Relaxed structures from a DFT study of tailed-C7 adsorbed on Mo(321)

They can include metastable forms and reference structures, such as a clean host or a free molecule. Learned potentials proposed many of the starting structures, and made any amorphous part.

A slab (C7Mo66), relaxed in rev-vdW-DF2 with the first 30 atoms held:
73
Lattice="9.9571 0 0 -1.9914 11.1768 0 0 0 22.5" pbc="T T F"
Mo 0 0 6
Mo 7.966 1.863 6
Mo 5.974 3.726 6
Mo 3.983 5.588 6
Mo 1.991 7.451 6
Mo 0 9.314 6
Mo 2.987 0.532 6.841
Mo 0.996 2.395 6.841
Mo 8.961 4.258 6.841
Mo 6.97 6.121 6.841
Mo 4.978 7.983 6.841
Mo 2.987 9.846 6.841
Mo 5.974 1.065 7.683
Mo 3.983 2.927 7.683
Mo 1.991 4.79 7.683
Mo 0 6.653 7.683
Mo 7.966 8.516 7.683
Mo 5.974 10.379 7.683
Mo 8.961 1.597 8.525
Mo 6.97 3.46 8.525
Mo 4.978 5.322 8.525
Mo 2.987 7.185 8.525
Mo 0.996 9.048 8.525
Mo -0.996 10.911 8.525
Mo 3.983 0.266 9.366
Mo 1.991 2.129 9.366
Mo 0 3.992 9.366
Mo 7.966 5.854 9.366
Mo 5.974 7.717 9.366
Mo 3.983 9.58 9.366
Mo 6.973 0.794 10.198
Mo 4.981 2.655 10.228
Mo 3.008 4.521 10.23
Mo 1.014 6.373 10.228
Mo -0.976 8.232 10.211
Mo 6.992 10.101 10.216
Mo 0.061 1.298 11.046
Mo 7.96 3.194 10.977
Mo 5.998 5.046 11.076
Mo 4.017 6.894 11.081
Mo 2.04 8.744 11.073
Mo 0.06 10.613 11.061
Mo 3.048 1.86 11.91
Mo 1.056 3.71 11.899
Mo 8.964 5.541 11.936
Mo 6.988 7.433 11.931
Mo 5 9.296 11.924
Mo 3.034 11.17 11.909
Mo 7.978 0.475 12.673
Mo 6 2.454 12.81
Mo 3.989 4.286 12.813
Mo 1.996 6.103 12.811
Mo 0.05 7.95 12.78
Mo 8.09 9.792 12.783
Mo 8.923 2.879 13.392
Mo 1.062 0.96 13.547
Mo 4.922 6.645 13.523
Mo 2.979 8.487 13.516
Mo 1.068 10.362 13.499
Mo 6.903 4.863 13.645
Mo 3.92 1.593 14.223
Mo 1.783 3.38 14.287
Mo -0.108 5.39 14.321
Mo 7.926 7.258 14.255
Mo 5.98 9.163 14.27
Mo 4.026 11.032 14.296
C 7.201 10.92 14.418
C 7.448 1.517 14.795
C 7.241 2.98 14.788
C 8.873 1.075 14.951
C 0.005 2.061 15.168
C 8.273 3.924 15.203
C -0.3 3.467 15.38

A slab (C7Mo66), relaxed in rev-vdW-DF2 with the first 30 atoms held:
73
Lattice="9.9571 0 0 -1.9914 11.1768 0 0 0 22.5" pbc="T T F"
Mo 0 0 6
Mo 7.966 1.863 6
Mo 5.974 3.726 6
Mo 3.983 5.588 6
Mo 1.991 7.451 6
Mo 0 9.314 6
Mo 2.987 0.532 6.841
Mo 0.996 2.395 6.841
Mo 8.961 4.258 6.841
Mo 6.97 6.121 6.841
Mo 4.978 7.983 6.841
Mo 2.987 9.846 6.841
Mo 5.974 1.065 7.683
Mo 3.983 2.927 7.683
Mo 1.991 4.79 7.683
Mo 0 6.653 7.683
Mo 7.966 8.516 7.683
Mo 5.974 10.379 7.683
Mo 8.961 1.597 8.525
Mo 6.97 3.46 8.525
Mo 4.978 5.322 8.525
Mo 2.987 7.185 8.525
Mo 0.996 9.048 8.525
Mo -0.996 10.911 8.525
Mo 3.983 0.266 9.366
Mo 1.991 2.129 9.366
Mo 0 3.992 9.366
Mo 7.966 5.854 9.366
Mo 5.974 7.717 9.366
Mo 3.983 9.58 9.366
Mo 6.981 0.805 10.218
Mo 5.001 2.651 10.23
Mo 3.014 4.513 10.211
Mo 1.024 6.366 10.194
Mo -0.992 8.244 10.205
Mo 6.976 10.103 10.201
Mo 0.006 10.625 11.012
Mo 0.014 1.305 11.065
Mo 8.003 3.176 11.064
Mo 6.024 5.03 11.077
Mo 4.035 6.91 11.086
Mo 2.044 8.757 11.068
Mo 2.999 1.814 11.919
Mo 1.039 3.678 11.897
Mo -0.966 5.532 11.903
Mo 7.004 7.454 11.937
Mo 5.027 9.357 11.885
Mo 3.018 11.151 11.92
Mo 0.046 7.871 12.666
Mo 8.01 0.574 12.757
Mo 5.993 2.382 12.813
Mo 4.038 4.249 12.754
Mo 2.049 6.054 12.757
Mo 7.96 9.87 12.775
Mo 8.95 2.961 13.515
Mo 6.951 4.793 13.498
Mo 5.018 6.685 13.501
Mo 0.879 10.285 13.48
Mo 1.003 1.15 13.635
Mo 2.99 8.425 13.576
Mo 0.007 5.245 14.226
Mo 8.105 7.273 14.25
Mo 3.903 1.685 14.296
Mo 2.025 3.479 14.255
Mo 5.84 9.183 14.309
Mo 3.857 10.822 14.295
C 0.027 8.584 14.831
C 7.759 9.369 14.901
C 1.424 8.659 14.983
C -0.846 9.75 15.145
C 2.126 9.883 15.312
C -0.163 11.06 15.273
C 1.29 11.115 15.433
